Relaxed structures from a DFT study of a stack of MoSe2, WSe2 and MoSe2 (bottom to top) in AbA BaB AbA stacking; sites lettered from the bottom, anions in capitals, strained to a common lattice

They can include metastable forms, forms that only their symmetry keeps from distorting, and reference structures, such as a clean host or a free molecule. Many lattices were held, and may come from another functional.

A free-standing sheet (2 Mo, 6 Se and 1 W atoms), relaxed in r2SCAN+rVV10:
9
Lattice="2.8601 -1.6513 0 2.8601 1.6513 0 0 0 31" pbc="T T F"
Se 0 0 7.249
Mo 1.907 0 8.91
Se 0 0 10.572
Se 1.907 0 13.832
W 0 0 15.5
Se 1.907 0 17.168
Se 0 0 20.428
Mo 1.907 0 22.09
Se 0 0 23.751

A free-standing sheet (2 Mo, 6 Se and 1 W atoms), relaxed in rev-vdW-DF2:
9
Lattice="2.8541 -1.6478 0 2.8541 1.6478 0 0 0 31" pbc="T T F"
Se 0 0 7.283
Mo 1.903 0 8.96
Se 0 0 10.64
Se 1.903 0 13.81
W 0 0 15.5
Se 1.903 0 17.19
Se 0 0 20.36
Mo 1.903 0 22.04
Se 0 0 23.717

A free-standing sheet (2 Mo, 6 Se and 1 W atoms), relaxed in optB86b-vdW:
9
Lattice="2.8518 -1.6465 0 2.8518 1.6465 0 0 0 31" pbc="T T F"
Se 0 0 7.271
Mo 1.901 0 8.949
Se 0 0 10.63
Se 1.901 0 13.809
W 0 0 15.5
Se 1.901 0 17.191
Se 0 0 20.37
Mo 1.901 0 22.051
Se 0 0 23.729

A free-standing sheet (2 Mo, 6 Se and 1 W atoms), relaxed in LDA:
9
Lattice="2.812 -1.6235 0 2.812 1.6235 0 0 0 31" pbc="T T F"
Se 0 0 7.439
Mo 1.875 0 9.099
Se 0 0 10.764
Se 1.875 0 13.824
W 0 0 15.5
Se 1.875 0 17.176
Se 0 0 20.236
Mo 1.875 0 21.901
Se 0 0 23.561
